Relaxed structures from a DFT study of one Mo atom on free-standing monolayer 1H-MoS2 with O in place of one S of the upper face

They can include metastable forms and reference structures, such as a clean host or a free molecule. Learned potentials proposed many of the starting structures, and made any amorphous part.

A slab (Mo28OS53, net moment 2 μB), relaxed in r2SCAN+rVV10:
82
Lattice="14.2758 8.2421 0 -14.2758 8.2421 0 0 0 17" pbc="T T F"
S -13.978 8.07 6.686
S -1.576 3.123 6.851
S 10.782 8.044 6.851
S -9.479 5.472 7.049
S -11.004 8.236 7.012
S 1.64 13.653 7.012
S -4.791 2.765 7.057
S 1.602 2.755 7.072
S 4.767 2.756 7.093
S -6.339 5.514 7.073
S 3.167 5.492 7.111
S 6.32 5.481 7.107
S -3.196 5.579 7.081
S 0.028 5.561 7.104
S -7.9 8.247 7.081
S 4.729 8.219 7.104
S 7.845 8.22 7.081
S -4.754 8.278 7.104
S -1.587 8.27 7.107
S 1.582 8.25 7.111
S -6.355 10.988 7.111
S -3.174 10.995 7.111
S -0.004 10.977 7.093
S 3.183 10.959 7.081
S 6.33 10.974 7.072
S -4.803 13.679 7.104
S -1.586 13.718 7.072
Mo -1.59 0.917 7.399
Mo -12.639 9.084 8.517
Mo 0.089 14.645 8.517
Mo 3.166 3.644 8.649
Mo -6.359 3.671 8.615
Mo -3.203 3.722 8.594
Mo -0.002 3.701 8.622
Mo -11.075 6.394 8.575
Mo -7.925 6.41 8.628
Mo -4.77 6.444 8.647
Mo 11.069 6.392 8.622
Mo -9.494 9.149 8.628
Mo 6.309 9.15 8.647
Mo 9.45 9.154 8.594
Mo -1.574 11.92 8.649
Mo 1.605 11.889 8.627
Mo 4.761 11.9 8.628
Mo 6.335 3.658 8.668
Mo -1.588 6.443 8.656
Mo 1.592 6.429 8.672
Mo 4.744 6.397 8.672
Mo 7.901 6.395 8.656
Mo -6.345 9.163 8.664
Mo -3.168 9.176 8.672
Mo -0.001 9.168 8.668
Mo 3.167 9.155 8.664
Mo -4.772 11.89 8.672
Mo -1.36 0.784 9.556
O -13.984 8.073 9.701
S 1.551 2.656 10.136
S -4.766 2.751 10.133
S -11.109 8.222 10.135
S -1.525 13.812 10.136
S 1.6 13.751 10.135
S -9.523 5.498 10.17
S -6.354 5.492 10.189
S -3.197 5.518 10.188
S 0.007 5.507 10.203
S 3.16 5.467 10.225
S 6.333 5.486 10.228
S -7.936 8.228 10.202
S 4.745 8.236 10.223
S -4.761 8.256 10.223
S -1.586 8.256 10.228
S 1.584 8.256 10.231
S 7.897 8.251 10.188
S -9.531 10.966 10.207
S -6.358 10.983 10.231
S -3.155 11.013 10.225
S 0.012 11.012 10.207
S 3.181 11 10.202
S 6.342 10.998 10.189
S -4.767 13.724 10.203
S -1.622 2.959 10.314
S 10.901 8.167 10.314

A slab (Mo28OS53, net moment 2 μB), relaxed in r2SCAN+rVV10:
82
Lattice="14.2758 8.2421 0 -14.2758 8.2421 0 0 0 17" pbc="T T F"
Mo -1.635 15.525 5.951
S -14.244 8.249 7.663
S 11.104 8.26 7.832
S -1.56 13.711 7.832
S 1.626 2.741 7.886
S -4.761 2.756 7.915
S -1.58 2.754 7.862
S -9.495 5.493 7.912
S -6.332 5.497 7.933
S -3.161 5.491 7.925
S 0.019 5.497 7.912
S 3.192 5.491 7.93
S 6.357 5.495 7.931
S -7.914 8.244 7.93
S -4.745 8.236 7.939
S -1.572 8.233 7.934
S 1.604 8.235 7.933
S 4.77 8.24 7.938
S 7.935 8.25 7.922
S -11.079 8.263 7.886
S -9.492 10.993 7.925
S -6.329 10.983 7.931
S -3.154 10.972 7.922
S 0.016 10.966 7.915
S 3.185 10.984 7.925
S 6.354 10.989 7.933
S -4.759 13.725 7.891
S 1.605 13.721 7.862
Mo -1.508 0.876 9.348
Mo 0.014 14.723 9.348
Mo 0.019 3.638 9.436
Mo -11.106 6.423 9.435
Mo -12.725 9.126 9.405
Mo -3.14 14.66 9.407
Mo -3.153 3.641 9.46
Mo 3.187 3.648 9.475
Mo -6.335 3.665 9.487
Mo -7.924 6.413 9.484
Mo -4.743 6.402 9.491
Mo -1.569 6.395 9.481
Mo 1.602 6.398 9.484
Mo 4.773 6.407 9.492
Mo 7.956 6.415 9.472
Mo 0.016 9.149 9.487
Mo -9.513 9.161 9.475
Mo -6.331 9.155 9.493
Mo -3.156 9.151 9.491
Mo 3.183 9.159 9.491
Mo 6.357 9.159 9.491
Mo 9.538 9.166 9.473
Mo -7.912 11.905 9.487
Mo -4.732 11.907 9.472
Mo -1.559 11.902 9.473
Mo 1.586 11.916 9.46
Mo 4.764 11.911 9.48
O -14.261 8.239 10.42
S -4.732 2.739 11.032
S -1.539 2.661 10.971
S 1.571 2.683 10.998
S -9.537 5.511 11.022
S -6.338 5.494 11.045
S -3.148 5.463 11.034
S 0.015 5.452 11.022
S 3.182 5.474 11.042
S 6.375 5.498 11.04
S -11.157 8.244 10.998
S -7.934 8.244 11.042
S -4.743 8.236 11.049
S -1.569 8.227 11.043
S 1.599 8.231 11.046
S 4.771 8.242 11.049
S 7.966 8.244 11.035
S 11.201 8.242 10.962
S -9.508 10.983 11.038
S -6.317 10.997 11.04
S -3.143 11.002 11.035
S 0.016 10.999 11.032
S 3.167 11.01 11.034
S 6.351 10.995 11.043
S -4.703 13.757 11.004
S -1.528 13.805 10.962
S 1.545 13.804 10.971

A slab (Mo28OS53, net moment 2 μB), relaxed in r2SCAN+rVV10:
82
Lattice="14.2758 8.2421 0 -14.2758 8.2421 0 0 0 17" pbc="T T F"
Mo -0.012 1.897 5.949
S -0.013 16.453 7.663
S -1.623 2.737 7.832
S 1.6 2.736 7.833
S -6.361 5.486 7.935
S -3.199 5.487 7.924
S -0.011 5.501 7.892
S 3.175 5.487 7.923
S 6.338 5.486 7.935
S -11.102 8.233 7.864
S -7.941 8.233 7.927
S -4.773 8.232 7.941
S -1.602 8.231 7.933
S 1.579 8.231 7.933
S 4.749 8.232 7.94
S 7.918 8.233 7.927
S 11.079 8.233 7.863
S -9.51 10.986 7.916
S -6.351 10.976 7.935
S -3.181 10.973 7.932
S -0.012 10.965 7.927
S 3.157 10.973 7.932
S 6.328 10.976 7.935
S 9.487 10.986 7.916
S -4.773 13.718 7.913
S -1.583 13.704 7.887
S 1.559 13.705 7.887
S 4.75 13.718 7.914
Mo -12.764 9.11 9.349
Mo 12.741 9.109 9.348
Mo -0.011 3.631 9.407
Mo -3.162 14.648 9.436
Mo 3.139 14.648 9.437
Mo -0.012 14.699 9.406
Mo -3.19 3.64 9.474
Mo 3.167 3.64 9.474
Mo -7.954 6.402 9.483
Mo -4.774 6.398 9.493
Mo -1.599 6.386 9.473
Mo 1.576 6.386 9.473
Mo 4.751 6.398 9.493
Mo 7.931 6.402 9.482
Mo -6.362 9.148 9.493
Mo -3.183 9.146 9.494
Mo -0.012 9.141 9.489
Mo 3.16 9.146 9.494
Mo 6.338 9.148 9.493
Mo -9.548 9.152 9.462
Mo 9.524 9.151 9.461
Mo -7.936 11.895 9.489
Mo -4.761 11.897 9.486
Mo -1.588 11.899 9.476
Mo 1.564 11.899 9.476
Mo 4.738 11.897 9.486
Mo 7.913 11.894 9.489
O -0.012 16.472 10.422
S -1.558 2.662 10.963
S 1.535 2.662 10.963
S -0.011 5.435 11.005
S -6.368 5.486 11.045
S -3.178 5.462 11.037
S 3.155 5.462 11.037
S 6.345 5.486 11.045
S -11.204 8.243 10.972
S -7.973 8.236 11.036
S -1.596 8.214 11.042
S 1.572 8.214 11.042
S 7.95 8.236 11.035
S 11.181 8.243 10.972
S -9.539 10.97 11.033
S -6.35 10.983 11.047
S -3.171 10.991 11.044
S -0.012 10.984 11.039
S 3.148 10.99 11.044
S 6.327 10.983 11.047
S 9.516 10.969 11.033
S -4.736 13.745 11.023
S 4.713 13.744 11.024
S -1.559 13.782 10.999
S 1.536 13.782 10.999
S -4.774 8.23 11.051
S 4.75 8.23 11.051
